Relaxed surfaces of Al4MgSiAs6 (P-421m)

Miller indices refer to the conventional cell with roughly a = 5.7 Å, c = 16.8 Å. A slab's termination, or an adsorbate's site, needn't be the most stable one. Unless it was free, the lattice is the bulk crystal's, which may come from another functional.

A (103) slab (24 Al, 36 As, 6 Mg and 6 Si atoms), relaxed in r2SCAN:
72
Lattice="5.7378 0 0 0 24.0408 0 0 0 24.5146" pbc="T T F"
As 1.168 22.063 6.815
As 1.704 18.15 6.905
As 1.452 1.79 7.097
As 1.521 5.82 7.085
As 1.448 9.833 7.135
As 1.631 13.811 7.133
Mg 0.343 16.024 7.543
Al 0.316 19.897 7.679
Si 0.28 23.918 7.743
Al 0.322 3.858 7.787
Al 0.326 7.82 7.771
Al 0.33 11.892 7.775
Mg 2.737 21.854 8.969
Al 2.692 17.871 9.116
Al 2.807 1.844 9.196
Al 2.755 5.88 9.22
Al 2.776 9.872 9.196
As 4.141 11.919 9.231
Si 2.776 13.884 9.161
As 4.118 15.835 9.25
As 4.181 3.866 9.297
As 4.218 7.862 9.316
As 4.263 19.801 9.324
As 4.273 23.922 9.256
As 1.227 17.895 11.133
As 1.39 1.759 11.227
As 1.488 13.938 11.17
Al 5.618 15.819 11.232
As 1.312 21.76 11.183
Al 5.671 3.761 11.29
As 1.323 5.784 11.264
As 1.439 9.764 11.295
Mg 5.661 11.878 11.348
Si 5.632 19.841 11.262
Al 5.678 23.791 11.304
Al 5.652 7.832 11.35
Al 2.802 1.793 13.225
Al 2.809 5.804 13.21
Mg 2.792 17.716 13.166
As 4.308 19.831 13.22
Al 2.783 21.762 13.165
As 4.259 3.794 13.287
As 4.181 7.834 13.332
Si 2.763 9.754 13.253
Al 2.749 13.776 13.283
As 4.357 15.656 13.344
As 4.192 23.81 13.251
As 4.096 11.699 13.382
As 1.312 1.687 15.217
As 1.394 9.794 15.191
As 1.349 21.733 15.199
Al 5.676 3.709 15.318
As 1.404 5.673 15.258
As 1.249 13.759 15.265
As 1.272 17.675 15.284
Al 5.645 19.723 15.318
Al 5.624 23.714 15.294
Al 5.561 11.724 15.399
Si 5.645 15.711 15.354
Mg 5.606 7.74 15.546
Al 3.191 1.696 16.728
Al 3.199 17.703 16.739
Al 3.195 21.775 16.743
Si 3.149 5.676 16.771
Al 3.185 9.697 16.835
Mg 3.212 13.57 16.971
As 4.321 3.763 17.418
As 4.5 15.784 17.381
As 4.317 19.762 17.38
As 4.39 23.775 17.429
As 4.573 11.444 17.609
As 4.037 7.531 17.7

A (103) slab (24 Al, 36 As, 6 Mg and 6 Si atoms), relaxed in r2SCAN:
72
Lattice="5.7378 0 0 0 24.0408 0 0 0 24.4429" pbc="T T F"
As 4.102 11.893 6.854
As 4.463 24.037 6.89
As 4.522 19.708 6.991
As 4.341 3.911 7.087
As 4.409 7.872 7.069
As 4.308 15.702 7.06
Mg 3.165 21.903 7.377
Al 3.218 1.846 7.687
Si 3.191 13.789 7.724
Al 3.198 17.835 7.678
Al 3.201 5.878 7.832
Al 3.167 9.803 7.768
Si 5.629 19.876 9.046
Al 5.561 23.848 9.041
Mg 5.608 11.851 9.055
Al 5.705 15.833 9.12
As 1.247 17.898 9.08
As 1.261 21.803 9.112
Al 5.637 3.762 9.17
Al 5.616 7.792 9.224
As 1.456 13.884 9.228
As 1.354 1.77 9.264
As 1.301 5.788 9.367
As 1.366 9.77 9.387
As 4.295 19.842 11.026
Al 2.751 21.805 11.113
As 4.187 23.816 11.135
As 4.138 7.803 11.228
As 4.139 11.677 11.228
As 4.351 15.659 11.186
Mg 2.804 17.75 11.165
Al 2.759 1.787 11.305
As 4.274 3.777 11.261
Si 2.784 9.734 11.299
Al 2.811 13.746 11.305
Al 2.773 5.723 11.367
Al 5.68 11.74 13.138
Si 5.653 15.752 13.144
Al 5.642 19.763 13.076
Al 5.628 23.699 13.138
As 1.27 13.809 13.215
As 1.27 17.683 13.215
As 1.405 21.709 13.182
As 1.319 1.67 13.308
Al 5.62 3.681 13.33
Mg 5.673 7.736 13.277
As 1.482 9.827 13.257
As 1.426 5.644 13.416
As 4.235 15.716 15.056
As 4.17 19.698 15.076
As 4.325 11.602 15.215
Al 2.748 17.694 15.219
As 4.223 23.716 15.179
As 4.13 3.683 15.331
Al 2.836 9.653 15.323
Al 2.768 21.724 15.273
Al 2.692 1.638 15.401
Si 2.76 5.61 15.397
As 4.116 7.588 15.363
Mg 2.739 13.635 15.387
Al 0.332 19.608 16.611
Si 0.322 11.697 16.719
Al 0.298 15.683 16.675
Al 0.329 7.651 16.765
Al 0.349 23.64 16.756
Mg 0.296 3.583 17.066
As 1.439 9.784 17.383
As 1.54 17.614 17.374
As 1.472 21.576 17.356
As 1.653 5.778 17.452
As 1.594 1.45 17.553
As 1.233 13.593 17.588

A (110) slab (24 Al, 36 As, 6 Mg and 6 Si atoms), relaxed in r2SCAN with the first 24 atoms held:
72
Lattice="8.1145 0 0 0 16.7828 0 0 0 24.6224" pbc="T T F"
As 2.029 1.382 11.217
As 6.086 6.988 11.32
As 6.086 12.596 11.279
Al 0 0 11.377
Al 4.057 0 11.377
Al 0 5.584 11.377
Al 4.057 5.584 11.377
As 2.029 6.988 11.433
Al 0 11.199 11.377
Al 4.057 11.199 11.377
As 6.086 1.382 11.536
As 2.029 12.596 11.474
Mg 2.029 2.734 13.405
Si 6.086 2.819 13.405
As 4.155 4.187 13.405
As 8.017 4.187 13.405
Al 6.086 8.324 13.405
Al 2.029 8.459 13.405
As 4.114 9.795 13.405
As 8.058 9.795 13.405
Si 2.029 13.964 13.405
Mg 6.086 14.049 13.405
As 0.159 15.401 13.405
As 3.898 15.401 13.405
As 6.086 1.441 6.804
As 2.029 12.592 6.876
As 2.029 7.192 7.101
As 6.086 7.064 7.213
As 2.029 1.552 7.294
As 6.086 12.809 7.266
Al 4.182 0.371 7.74
Al 7.99 0.371 7.74
Al 0.066 5.984 7.813
Al 3.991 5.984 7.813
Al 0.063 11.568 7.754
Al 3.994 11.568 7.754
Mg 6.086 2.637 9.179
Mg 2.029 13.895 9.17
Si 2.029 2.789 9.307
Al 2.029 8.324 9.3
Al 6.086 8.385 9.285
Si 6.086 13.974 9.323
As 0.079 4.132 9.368
As 3.978 4.132 9.368
As 0.025 9.762 9.371
As 4.032 9.762 9.371
As 4.164 15.353 9.37
As 8.007 15.353 9.37
As 6.086 1.365 15.258
As 2.029 6.935 15.324
As 2.029 12.58 15.329
Al 4.061 5.536 15.49
Al 8.111 5.536 15.49
As 6.086 6.949 15.481
Al 0.018 11.171 15.483
Al 4.04 11.171 15.483
Al 4.07 16.756 15.48
Al 8.102 16.756 15.48
As 6.086 12.578 15.584
As 2.029 1.367 15.688
Al 2.029 8.732 16.945
Si 2.029 3.263 17.006
Al 6.086 8.851 16.97
Si 6.086 14.437 16.962
Mg 2.029 14.379 17.128
Mg 6.086 3.05 17.169
As 0.041 9.94 17.617
As 4.016 9.94 17.617
As 4.248 15.591 17.637
As 7.924 15.591 17.637
As 0.149 4.369 17.652
As 3.908 4.369 17.652

A (102) slab (24 Al, 36 As, 6 Mg and 6 Si atoms), relaxed in r2SCAN:
72
Lattice="5.7378 0 0 0 20.331 0 0 0 28.4054" pbc="T T F"
As 1.349 8.155 7.214
As 1.516 3.96 7.794
As 4.526 14.115 7.807
Al 0.419 6.123 8.03
Mg 1.948 14.522 7.959
As 4.57 9.919 8.445
As 1.535 0.052 8.514
Al 0.342 2.153 8.801
Al 3.564 12.074 8.839
Si 2.869 8.278 8.953
As 4.173 6.323 9.385
As 1.235 16.473 9.462
Al 0.219 18.68 9.531
Al 2.802 4.357 9.844
As 1.315 12.66 9.924
Si 5.5 14.61 9.911
As 4.244 2.412 10.337
Al 0.075 10.502 10.496
Al 2.747 0.473 10.637
As 1.689 8.735 10.962
As 4.136 18.814 11.09
Mg 0 6.795 11.422
Al 2.773 16.775 11.411
As 1.477 4.706 11.932
As 4.22 14.861 11.853
Mg 2.789 12.717 12.095
Al 5.687 2.809 12.323
As 4.493 10.851 12.604
As 1.33 0.779 12.659
Al 2.929 8.998 13.031
Al 5.653 19.142 13.052
As 1.363 17.168 13.396
As 4.233 6.966 13.515
Si 2.854 5.076 13.835
Al 5.671 15.2 13.816
As 4.196 3.168 14.243
As 1.327 13.204 14.162
Al 2.802 1.172 14.589
Si 5.723 11.297 14.57
As 1.364 9.406 14.89
As 4.231 19.536 15.009
Al 0.06 7.374 15.374
Al 2.784 17.561 15.354
As 4.199 15.593 15.747
As 1.624 5.522 15.801
Al 2.819 13.564 16.082
Mg 5.658 3.655 16.31
As 4.346 11.667 16.473
As 1.351 1.511 16.552
Mg 2.869 9.578 16.983
Al 5.642 19.928 16.995
As 1.267 17.89 17.316
As 4.558 7.637 17.444
Al 5.616 15.9 17.768
Al 2.944 5.87 17.909
As 1.375 13.96 18.069
Si 2.631 1.762 18.494
As 4.184 3.712 18.481
Al 5.671 12.015 18.562
Al 3.088 18.023 18.874
As 4.104 20.23 18.943
As 1.305 10.049 19.021
Si 0 8.094 19.453
Al 0.696 4.299 19.567
Al 3.211 14.219 19.604
As 4.404 16.32 19.892
As 1.702 6.453 19.961
Mg 4.817 1.85 20.446
Al 3.288 10.249 20.376
As 1.657 2.257 20.599
As 4.385 12.412 20.612
As 4.218 8.217 21.191

A (111) slab (24 Al, 36 As, 6 Mg and 6 Si atoms), relaxed in r2SCAN with the first 24 atoms held:
72
Lattice="8.1145 0 0 4.0572 17.2662 0 0 0 25.3211" pbc="T T F"
Al 4.057 3.521 11.106
Al 8.114 3.521 11.106
Si 6.086 12.143 11.104
Mg 10.143 12.225 11.124
As 6.086 4.899 11.381
As 4.217 13.539 11.441
As 7.955 13.539 11.441
As 2.029 4.872 11.492
Mg 2.029 0.274 12.408
Si 6.086 0.357 12.428
Al 4.057 8.978 12.426
Al 8.114 8.978 12.426
As 4.155 1.686 12.75
As 8.017 1.686 12.75
As 6.086 10.36 12.66
As 10.143 10.314 12.849
Al 6.086 5.708 13.722
Al 4.057 14.406 13.738
Al 8.114 14.406 13.738
Al 2.029 5.838 13.754
As 10.143 15.787 13.908
As 4.114 7.137 14.068
As 8.058 7.137 14.068
As 6.086 15.712 14.218
As 2.029 6.085 7.307
As 6.086 5.987 7.361
As 3.866 14.813 7.355
As 8.306 14.816 7.355
Al 4.014 4.748 7.742
Al 8.159 4.748 7.741
Mg 6.086 13.634 7.666
Si 10.143 13.586 7.716
Si 2.028 1.211 8.062
As 10.142 11.306 8.444
Mg 6.086 1.331 8.687
As 3.908 2.598 8.783
As 8.263 2.598 8.782
As 6.085 11.336 8.812
Al 4.034 10.076 8.994
Al 8.136 10.078 8.998
Al 2.029 6.592 9.707
Al 6.086 6.685 9.7
Al 4.106 15.396 9.79
Al 8.066 15.396 9.791
As 6.086 16.831 9.889
As 4.015 8.008 10.141
As 8.157 8.008 10.142
As 10.143 16.621 10.285
Al 4.051 2.481 15.102
Al 8.119 2.48 15.103
Si 10.142 11.131 15.128
Mg 6.085 11.264 15.118
As 2.028 3.907 15.239
As 6.085 3.877 15.396
As 3.902 12.559 15.357
As 8.268 12.559 15.358
As 6.083 9.045 16.322
Si 6.085 16.671 16.385
Al 3.925 7.978 16.475
Al 8.242 7.979 16.474
Mg 10.143 16.689 16.569
As 0.242 0.882 16.922
As 3.814 0.883 16.922
As 10.141 9.541 16.858
Al 2.028 5.241 17.272
Al 6.084 5.418 17.276
Al 3.924 13.993 17.333
Al 8.249 13.994 17.333
As 6.086 14.958 18.038
As 4.004 6.239 18.212
As 8.165 6.238 18.21
As 10.144 14.844 18.478

A (111) slab (24 Al, 36 As, 6 Mg and 6 Si atoms), relaxed in r2SCAN with the first 24 atoms held:
72
Lattice="8.1145 0 0 4.0572 17.2662 0 0 0 25.3211" pbc="T T F"
Al 4.057 3.521 11.106
Al 8.114 3.521 11.106
Si 6.086 12.143 11.104
Mg 10.143 12.225 11.124
As 6.086 4.899 11.381
As 4.217 13.539 11.441
As 7.955 13.539 11.441
As 2.029 4.872 11.492
Mg 2.029 0.274 12.408
Si 6.086 0.357 12.428
Al 4.057 8.978 12.426
Al 8.114 8.978 12.426
As 4.155 1.686 12.75
As 8.017 1.686 12.75
As 6.086 10.36 12.66
As 10.143 10.314 12.849
Al 6.086 5.708 13.722
Al 4.057 14.406 13.738
Al 8.114 14.406 13.738
Al 2.029 5.838 13.754
As 10.143 15.787 13.908
As 4.114 7.137 14.068
As 8.058 7.137 14.068
As 6.086 15.712 14.218
As 2.029 6.091 7.304
As 6.086 5.992 7.353
As 3.866 14.816 7.351
As 8.306 14.816 7.351
Al 4.013 4.754 7.734
Al 8.159 4.754 7.734
Mg 6.086 13.628 7.657
Si 10.143 13.581 7.702
Si 2.029 1.221 8.084
As 10.143 11.308 8.448
Mg 6.086 1.322 8.679
As 3.91 2.601 8.776
As 8.261 2.601 8.776
As 6.086 11.331 8.806
Al 4.035 10.075 8.989
Al 8.136 10.075 8.989
Al 2.029 6.594 9.706
Al 6.086 6.685 9.697
Al 4.102 15.39 9.788
Al 8.07 15.389 9.788
As 6.086 16.826 9.885
As 4.015 8.009 10.141
As 8.157 8.009 10.141
As 10.143 16.621 10.283
Al 4.053 2.478 15.11
Al 8.118 2.479 15.11
Si 10.143 11.135 15.127
Mg 6.086 11.269 15.124
As 2.029 3.901 15.238
As 6.086 3.876 15.389
As 3.903 12.562 15.357
As 8.269 12.562 15.357
As 6.086 9.082 16.386
Si 6.086 16.704 16.386
Al 3.935 7.981 16.48
Al 8.236 7.981 16.48
Mg 10.143 16.665 16.6
As 10.143 9.533 16.845
As 3.869 0.824 16.867
As 8.303 0.824 16.867
Al 2.029 5.237 17.268
Al 6.086 5.407 17.278
Al 3.926 13.997 17.339
Al 8.246 13.997 17.339
As 6.086 14.97 18.028
As 4.005 6.235 18.211
As 8.167 6.235 18.211
As 10.143 14.807 18.503
